Relaxed structures: amorphous As31Si13Se56

A learned potential made each cell by melting and quenching, and DFT then relaxed it at 0 K.

A cell of the glass, with its volume free (As30Se55Si13), relaxed in r2SCAN+rVV10:
98
Lattice="14.2597 0 0 0 14.2597 0 0 0 14.2597" pbc="T T T"
Se 5.906 4.054 0.222
As 4.292 9.349 0.619
Se 1.848 9.633 0.648
Se 12.099 10.373 0.594
Si 3.98 2.94 0.667
Se 11.137 13.979 1.122
As 13.497 13.578 1.186
Se 11.845 4.308 1.276
Se 8.405 11.652 1.43
Se 2.31 4.188 1.64
Si 10.668 11.826 1.717
Se 8.435 2.091 1.832
As 13.378 6.092 1.97
Se 4.237 1.301 2.255
As 6.736 3.686 2.491
Se 4.789 7.884 2.486
Se 8.116 5.665 2.579
Se 11.712 7.705 2.67
Se 4.915 11.649 2.671
Si 2.668 2.652 3.28
Se 1.108 7.888 3.632
As 9.776 2.354 3.75
Si 8.511 11.382 3.73
Se 0.787 1.474 3.781
Si 5.431 9.678 3.768
Se 13.609 4.723 3.932
As 9.909 4.894 3.934
Se 10.791 11.27 3.945
Se 1.322 11.983 3.895
As 13.269 9.075 3.957
Se 7.633 9.353 4.309
Si 3.53 11.824 4.502
Se 7.694 13.239 4.77
Se 3.437 3.975 4.958
Si 1.52 13.969 5.048
As 0.414 6.329 5.384
Se 8.072 2.354 5.509
Se 3.741 13.821 5.607
Se 4.164 9.977 5.666
As 12.654 7.722 5.978
As 8.715 4.599 6.128
As 13.088 12.188 6.669
As 3.129 2.537 6.874
Se 14.238 3.695 6.933
Si 8.639 12.795 6.859
Se 0.166 14.165 6.897
Se 10.948 4.434 7.097
Se 10.297 0.114 7.247
Se 9.493 10.816 7.217
As 5.463 2.83 7.599
Se 5.57 5.227 7.568
Se 0.532 10.808 7.673
Si 13.865 8.72 7.764
Se 6.707 13.335 8.114
As 2.016 4.24 8.25
Se 1.433 7.503 8.492
As 11.44 12.668 8.522
As 13.416 2.592 8.91
Se 4.877 8.257 9.099
As 6.998 9.059 9.133
As 10.328 4.18 9.403
Se 9.263 6.402 9.714
Se 12.555 8.486 9.656
Se 4.064 11.38 9.743
As 6.419 11.588 9.7
Se 1.373 2.535 9.864
As 6.084 5.602 9.908
As 5.071 2.465 10.044
As 12.723 4.723 9.982
As 12.712 0.031 10.177
Se 7.205 3.437 10.441
Si 0.407 8.133 10.44
As 9.315 13.68 10.61
Se 3.985 4.53 10.688
As 3.964 13.448 11.028
Se 9.68 10.001 11.134
Se 10.888 1.138 11.194
Se 1.387 10.027 11.256
As 7.42 9.371 11.649
Se 12.374 12.087 11.645
Se 1.631 13.551 11.604
Se 7.45 0.4 11.818
Si 9.355 6.297 11.999
Se 13.031 3.704 12.163
Se 0.728 6.766 12.249
As 6.949 12.365 12.27
As 10.059 12.043 12.424
Se 9.37 4.169 12.829
Se 11.35 7.071 12.828
Se 3.24 2.111 12.934
Se 7.537 7.31 12.881
Si 2.011 8.561 12.889
Se 4.118 7.752 13.058
Se 4.758 12.466 13.114
Si 11.489 4.854 13.362
As 13.679 11.75 13.743
As 2.078 0.197 13.819
Se 14.153 1.171 14.076

A cell of the glass, with its volume free (As32Se57Si13), relaxed in r2SCAN+rVV10:
102
Lattice="14.5722 0 0 0 14.5722 0 0 0 14.5722" pbc="T T T"
As 4.177 13.283 0.235
Se 0.879 4.918 0.333
As 5.286 2.863 0.402
As 2.186 11.856 0.394
Se 12.258 0.391 0.616
As 5.91 9.497 0.854
As 9.971 14.238 0.924
Si 8.159 2.13 1.29
As 10.467 4.687 1.257
Si 12.685 12.89 1.412
Se 1.834 1.507 1.704
As 3.729 9.61 1.99
Se 6.82 3.777 2.1
Se 10.627 12.218 2.107
Se 12.461 3.697 2.217
As 4.151 1.897 2.395
As 1.262 3.75 2.428
As 0.213 10.709 2.731
Se 0.105 7.414 2.806
Se 6.881 11.662 2.786
Se 9.169 0.868 2.892
Se 3.607 4.204 2.903
Se 14.377 13.102 2.956
Se 11.034 7.397 3.096
Se 3.803 7.54 3.234
Se 7.521 7.76 3.572
As 4.559 11.422 3.607
Se 12.683 10.381 3.806
Si 1.818 8.043 4.227
Si 7.282 9.955 4.249
Si 11.793 3.433 4.357
As 12.96 8.058 4.408
Si 9.509 8.053 4.644
Se 9.579 3.886 4.737
Se 1.657 10.295 4.719
Se 6.146 0.085 5.141
Se 12.503 1.4 5.105
Se 9.323 10.28 5.202
Se 5.376 10.157 5.48
Se 2.627 13.979 5.532
Se 12.749 5.043 5.735
Se 1.185 3.009 6.116
Se 1.651 6.821 6.125
Se 4.603 4.468 6.393
Si 10.552 5.08 6.434
As 4.029 6.807 6.644
As 7.574 13.338 6.605
Se 9.758 7.18 6.743
As 13.333 11.874 6.704
Si 4.558 14.31 6.728
Si 1.861 1.018 6.98
As 13.602 2.409 7.05
Se 7.332 2.481 7.252
Se 12.384 9.71 7.347
As 8.841 0.662 7.74
Se 11.476 13.038 7.831
Se 5.68 12.827 8.048
Se 14.548 0.372 8.071
Se 3.752 1.271 8.229
Se 0.606 11.827 8.277
Se 10.565 4.095 8.488
As 5.029 4.5 8.789
Se 8.948 10.39 8.768
Si 11.148 11.004 8.782
Si 8.32 3.752 8.864
Se 7.159 5.693 8.921
As 0.534 9.517 8.89
Se 3.679 6.497 9.019
Se 14.153 6.245 9.405
Se 2.737 9.715 9.901
As 7.805 0.436 9.992
As 0.899 4.29 10.021
Se 8.311 2.643 10.861
Se 11.008 7.254 10.948
Se 12.016 11.014 10.915
As 13.985 9.667 11.123
Se 9.514 13.723 11.117
As 8.902 10.039 11.17
Se 6.743 8.943 11.264
Se 13.851 3.162 11.385
As 2.078 0.511 11.472
As 13.359 7.214 11.458
As 2.864 11.554 11.462
As 7.713 12.193 11.514
As 0.744 12.965 11.483
Se 2.464 5.066 11.709
Se 8.202 5.577 12.575
Se 4.07 0.163 12.81
As 0.547 1.899 12.949
Si 10.116 6.749 13.004
Si 7.316 7.64 13.061
Se 2.397 10.132 13.327
As 2.312 3.555 13.555
As 5.402 11.329 13.726
Se 7.674 12.095 13.92
As 0.436 13.206 13.899
Se 11.824 5.731 14.118
Se 5.372 7.425 14.204
Se 9.157 8.499 14.169
Se 13.39 11.456 14.344
Se 9.759 2.878 14.407
Se 6.781 0.979 14.474

A cell of the glass, with its volume free (As30Se55Si13), relaxed in r2SCAN+rVV10:
98
Lattice="14.3184 0 0 0 14.3184 0 0 0 14.3184" pbc="T T T"
As 0.113 3.021 0.301
As 9.622 3.456 0.399
Se 9.767 5.882 0.386
Se 10.132 14.001 0.375
As 0.608 9.685 0.881
As 4.471 5.501 1.232
Se 7.212 7.973 1.253
Se 5.107 10.787 1.322
Se 0.975 1.093 1.478
Se 12.749 7.258 1.632
As 11.887 13.049 1.718
Se 3.599 7.54 2.313
As 8.927 0.11 2.403
Se 6.701 2.957 2.446
Se 3.035 3.988 2.4
As 10.466 7.001 2.409
Si 5.459 8.838 2.445
Se 10.659 11.091 2.53
Se 0.475 11.501 2.485
Se 11.926 2.157 2.873
As 6.183 5.232 3.043
As 8.512 12.014 3.016
Si 14.108 1.639 3.356
As 11.066 0.03 3.694
Se 10.537 5.184 3.996
Se 5.613 14.117 4.109
Se 0.813 8.08 4.247
As 4.113 4.901 4.401
Si 0.967 10.357 4.414
Si 6.323 1.97 4.455
Se 6.122 9.481 4.534
Se 0.677 3.276 4.691
Se 2.965 11.36 4.731
As 12.818 8.644 4.79
Se 14.127 14.221 4.834
Se 9.186 8.371 5.496
Se 8.601 12.143 5.512
Se 8.254 1.569 5.644
As 6.946 7.461 5.605
Se 4.844 3.095 5.773
Si 7.17 13.863 5.778
Si 10.384 6.468 5.888
Se 13.587 10.642 5.919
Si 14.134 1.759 6.235
Se 12.031 2.546 6.668
Se 12.426 7.165 6.699
As 3.849 8.106 6.658
As 3.993 10.622 6.79
Se 9.381 5.094 7.418
Se 5.792 13.745 7.598
Se 10.62 10.506 7.72
Se 1.386 1.16 7.766
As 6.071 8.391 7.785
Se 2.205 11.165 8.256
Se 13.239 13.063 8.441
As 2.341 7.53 8.485
As 11.262 5.287 8.912
As 11.761 2.829 9.075
Se 3.343 3.981 9.114
As 10.98 12.459 9.112
Se 6.119 6.423 9.167
As 7.384 13.662 9.396
As 11.412 9.134 9.544
Si 3.891 6.152 9.659
Se 7.69 11.25 9.697
Se 13.859 3.685 9.808
Se 6.916 2.821 9.887
As 0.732 1.637 10.049
Se 9.299 8.061 10.025
As 2.635 9.543 9.967
Se 3.838 0.763 10.301
As 13.275 14.205 10.524
Se 0.304 9.495 10.558
As 4.638 2.952 10.863
As 10.171 6.061 11.067
Se 11.326 11.061 11.061
Si 5.657 13.977 11.077
Se 9.891 1.476 11.578
Si 6.689 10.911 11.696
Se 12.262 7.032 11.835
Se 4.712 12.059 11.764
Se 0.752 13.162 11.838
Si 7.771 2.235 11.914
As 1.494 5.257 12.041
Se 3.657 6.337 11.958
Se 5.974 8.816 12.242
Si 0.382 10.956 12.315
As 11.153 3.258 12.675
Se 6.534 0.617 12.95
Se 12.886 1.688 13.29
Se 2.119 3.215 13.275
Se 7.712 4.011 13.314
Se 8.097 11.268 13.49
Se 2.219 10.562 13.608
Se 13.061 10.351 13.779
As 12.789 5.898 13.948
Se 0.805 6.623 13.886
Si 6.608 9.732 14.249

A cell of the glass, with its volume free (As32Se57Si13), relaxed in r2SCAN+rVV10:
102
Lattice="14.4251 0 0 0 14.4251 0 0 0 14.4251" pbc="T T T"
As 12.07 5.916 0.152
Si 0.127 8.05 0.202
Se 1.256 3.954 0.257
Se 4.753 6.839 0.496
Si 11.63 10.389 0.738
As 1.477 11.291 0.818
Si 6.907 6.232 0.889
As 10.9 3.917 1.036
Se 3.735 12.176 0.98
Se 1.955 8.92 1.244
Se 7.38 4.036 1.295
Se 12.63 2.275 1.413
Se 10.31 8.653 1.398
Se 5.908 0.458 1.538
As 7.634 13.163 1.572
Se 13.59 6.793 1.823
Se 2.096 1.016 1.886
As 9.503 0.287 1.987
Se 4.113 3.686 2.637
Se 12.191 11.329 2.753
Se 7.674 7.111 2.853
As 3.012 13.44 2.891
Se 1.001 12.115 3.057
Si 8.339 4.902 3.196
Se 10.63 4.691 3.288
Si 10.715 9.696 3.398
As 8.394 1.872 3.536
As 6.181 0.847 3.924
As 2.787 2.135 3.895
As 6.809 12.882 3.873
Se 8.649 10.357 4.041
As 10.618 13.816 4.052
Se 0.643 3.232 4.307
As 4.44 5.396 4.345
Se 2.279 6.536 4.278
Se 11.63 8.167 4.839
Se 5.217 8.998 5.053
As 3.74 10.869 5.156
As 8.852 12.507 5.197
Se 7.571 4.434 5.314
Se 9.728 1.233 5.417
Se 0.491 9.199 5.384
Se 0.106 14.333 5.485
Si 1.675 4.811 5.621
As 7.998 6.717 6.186
Se 3.749 4.068 6.265
Si 12.846 9.438 6.308
Se 11.992 11.554 6.455
As 5.459 12.059 6.504
As 13.792 1.759 6.831
As 2.053 10.234 6.928
As 6.485 0.784 7.096
Se 0.245 5.457 7.267
Si 5.154 8.672 7.319
As 13.847 12.872 7.347
Se 4.346 14.025 7.311
Se 9.899 5.885 7.41
Se 9.219 9.545 7.759
Se 6.297 6.767 7.912
Se 2.99 8.242 7.921
Se 1.42 1.989 8.143
Se 12.434 0.166 8.194
Se 12.782 8.295 8.296
Si 10.526 7.832 8.448
Se 5.847 10.571 8.407
Se 7.948 14.026 8.634
Se 6.179 2.613 8.659
As 0.899 4.116 9.194
As 9.991 11.133 9.419
Se 3.132 4.933 9.523
Se 2.554 12.412 9.499
Si 7.811 1.534 9.838
Se 9.664 2.852 9.937
As 0.993 10.744 10.238
Se 10.288 7.474 10.668
Se 3.919 0.912 10.858
As 11.268 9.647 11.046
Se 8.177 11.284 11.031
Se 13.656 12.215 10.97
Se 5.016 7.815 11.118
As 0.236 14.417 11.266
As 4.434 10.166 11.426
As 2.557 13.514 11.638
As 3.257 5.103 11.954
Se 7.533 1.102 12.061
Se 12.94 3.461 12.109
Se 5.365 3.87 12.234
As 9.497 2.523 12.331
Se 2.145 10.052 12.298
As 1.957 3.05 12.529
Se 0.41 6.853 12.609
Se 10.941 0.63 12.719
As 9.423 10.091 12.692
As 4.149 1.969 13.046
Si 5.846 7.956 13.225
Se 7.894 6.96 13.39
Se 5.715 10.206 13.518
Si 12.73 1.71 13.619
Si 13.951 4.949 13.574
Se 14.417 0.177 13.674
Se 13.305 9.782 13.746
Se 10.526 11.908 13.901

A cell of the glass, with its volume free (As30Se55Si13), relaxed in r2SCAN+rVV10:
98
Lattice="14.24 0 0 0 14.24 0 0 0 14.24" pbc="T T T"
Se 11.244 5.507 0.033
Se 1.283 9.553 0.026
As 8.204 6.959 0.057
Se 3.637 12.185 0.073
As 11.215 12.705 0.155
As 8.508 3.417 0.544
As 12.683 0.385 0.744
Si 4.806 14.032 0.659
As 5.944 6.27 0.791
Se 6.14 3.899 0.861
Se 2.308 5.866 0.994
Se 8.315 1.148 1.324
Se 3.497 1.532 1.376
Se 11.874 9.14 1.382
Si 14.088 9.511 1.801
As 0.152 6.258 2.059
Se 4.389 9.412 2.226
As 11.64 11.393 2.274
Se 14.051 11.674 2.518
As 3.787 11.781 2.47
Se 5.827 13.157 2.542
As 9.415 4.518 2.689
Se 11.27 2.938 2.86
Se 6.739 6.765 3.063
Se 7.908 10.479 3.126
Si 9.395 1.682 3.232
As 4.958 1.949 3.304
Se 0.65 8.17 3.447
Si 6.203 8.955 3.472
Se 0.716 2.713 3.607
Se 4.13 4.153 3.927
Si 0.28 4.902 4.069
Se 9.771 13.877 4.12
Se 8.217 3.246 4.401
Si 2.554 2.896 5.007
Se 3.623 0.904 5.118
Se 12.512 5.229 5.113
As 9.17 10.268 5.123
Se 9.482 7.887 5.202
As 11.557 0.523 5.447
As 1.77 5.915 5.699
Se 5.806 8.741 5.718
As 1.266 12.514 5.702
Se 3.606 11.809 5.909
As 2.79 9.553 6.192
As 13.776 6.901 6.383
Se 11.983 12.58 6.353
Se 0.539 10.414 6.634
As 7.169 10.508 6.645
Se 1.902 3.858 6.967
As 10.235 1.655 7.29
Si 9.666 8.03 7.448
Se 8.304 0.208 7.48
Se 5.838 3.266 7.488
Se 0.984 14.218 7.491
Se 11.585 9.089 8.098
Si 13.155 13.471 8.09
Se 9.916 5.97 8.366
Se 7.901 9.119 8.429
As 4.019 9.491 8.399
Si 6.844 1.559 8.639
Se 13.737 6.032 8.643
Se 11.857 0.964 8.957
Se 3.757 7.11 8.963
Si 11.777 7.075 9.167
Se 5.277 0.067 9.36
As 6.023 4.364 9.638
Se 13.373 11.753 9.556
As 3.354 1.588 9.661
Se 2.384 10.124 10.053
As 9.781 12.095 10.257
Se 7.728 2.781 10.351
Si 2.835 8.022 10.826
Se 4.103 3.529 10.895
Se 10.969 3.865 10.873
Se 0.045 2.197 10.958
As 11.988 12.922 11.166
Se 11.726 7.497 11.408
Se 8.819 14.034 11.392
As 13.293 4.289 11.525
Se 6.019 11.502 11.527
Se 1.051 6.919 11.698
As 7.325 9.522 11.73
As 2.917 0.473 11.921
Se 0.961 13.233 11.893
Se 8.222 6.134 12.012
Se 9.544 10.471 11.992
Si 10.476 5.713 12.099
Se 4.164 8.011 12.713
Se 12.551 11.364 12.924
As 1.419 2.179 12.955
As 7.47 12.828 12.963
Se 6.083 0.564 13.177
Se 11.509 1.796 13.424
Si 2.129 7.492 13.643
As 12.856 3.698 13.938
As 0.747 0.004 14.099
Se 7.414 9.231 14.141

A cell of the glass, with its volume free (As32Se57Si13), relaxed in r2SCAN+rVV10:
102
Lattice="14.5791 0 0 0 14.5791 0 0 0 14.5791" pbc="T T T"
Se 11.358 0.682 0.513
As 3.772 12.219 0.525
Se 14.549 6.526 0.83
Se 14.454 13.107 0.781
Se 0.756 2.328 0.983
As 4.267 1.493 1.195
As 11.271 5.699 1.7
Si 12.51 13.763 1.809
As 9.099 4.47 1.941
Se 7.423 7.506 1.891
As 1.342 8.18 1.962
As 13.274 2.565 2.233
As 9.154 13.035 2.173
As 7.91 10.835 2.333
Se 11.31 11.957 2.492
Se 5.625 0.116 2.576
As 2.26 1.515 2.681
Se 14.124 9.507 2.905
As 4.208 12.769 2.917
Se 5.893 4.235 3.021
As 2.533 3.921 3.223
Se 11.077 7.568 3.199
Se 10.217 2.883 3.391
Se 13.229 0.499 3.543
As 8.209 1.55 3.516
Se 0.774 11.414 3.492
Si 6.396 6.372 3.6
Si 8.87 7.855 3.642
Se 5.865 11.215 3.619
Se 13.53 4.178 4.004
Se 4.486 7.511 4.054
Se 8.955 13.994 4.33
Se 8.792 9.996 4.422
As 4.373 3.745 4.856
As 1.027 3.737 5.158
Se 8.048 6.401 5.199
Si 3.736 5.968 5.581
Se 7.303 2.099 5.68
Se 1.436 6.099 5.697
As 0.962 11.09 5.856
Se 3.236 10.198 6.09
Se 1.788 13.359 6.211
Se 11.604 11.521 6.324
As 9.246 3.062 6.684
Se 5.668 13.013 6.889
Si 3.545 12.207 7.108
Se 12.455 0.688 7.381
Se 4.619 6.365 7.658
Si 11.394 13.29 7.801
Se 9.19 13.911 7.786
Se 12.233 5.604 8.037
Se 13.847 8.984 8.192
Se 8.004 4.383 8.257
Si 12.026 10.397 8.277
Se 0.319 2.927 8.54
As 2.731 7.624 8.493
As 9.504 1.562 8.676
As 14.44 0.636 8.82
Se 10.476 8.861 8.989
As 7.141 2.237 9.066
Si 5.672 12.355 9.088
Si 12.36 7.554 9.218
Se 7.068 10.534 9.177
Se 3.413 12.08 9.385
Se 4.103 3.16 9.474
As 11.614 3.931 9.675
Se 12.19 12.216 9.658
Se 1.504 6.056 9.913
Se 3.914 8.819 10.247
Se 6.263 13.873 10.655
Se 2.331 0.688 10.983
As 2.267 3.123 11.033
As 13.517 1.275 11.086
As 13.706 3.822 11.082
Se 10.058 5.169 11.064
Se 6.261 5.913 11.15
As 8.413 12.836 11.099
Si 5.349 3.825 11.301
As 0.598 7.849 11.328
Se 11.204 0.728 11.357
Se 12.888 7.108 11.406
Se 7.23 2.551 11.47
As 7.655 10.499 11.524
As 4.248 7.068 11.857
Se 0.548 12.557 11.92
As 5.345 10.719 12.44
As 0.675 0.26 12.686
Se 3.803 3.697 12.951
Si 10.728 4.794 13.216
Se 11.489 11.875 13.218
Si 10.845 14.047 13.246
Se 8.574 13.93 13.263
Se 12.759 3.798 13.415
As 1.516 6.919 13.533
Se 5.231 8.548 13.512
Si 13.747 11.846 13.597
Se 13.873 9.611 13.816
Se 10.708 6.839 14.245
Se 3.496 14.398 14.183
Se 9.109 3.53 14.276
As 1.66 9.302 14.279
Se 6.05 11.862 14.424
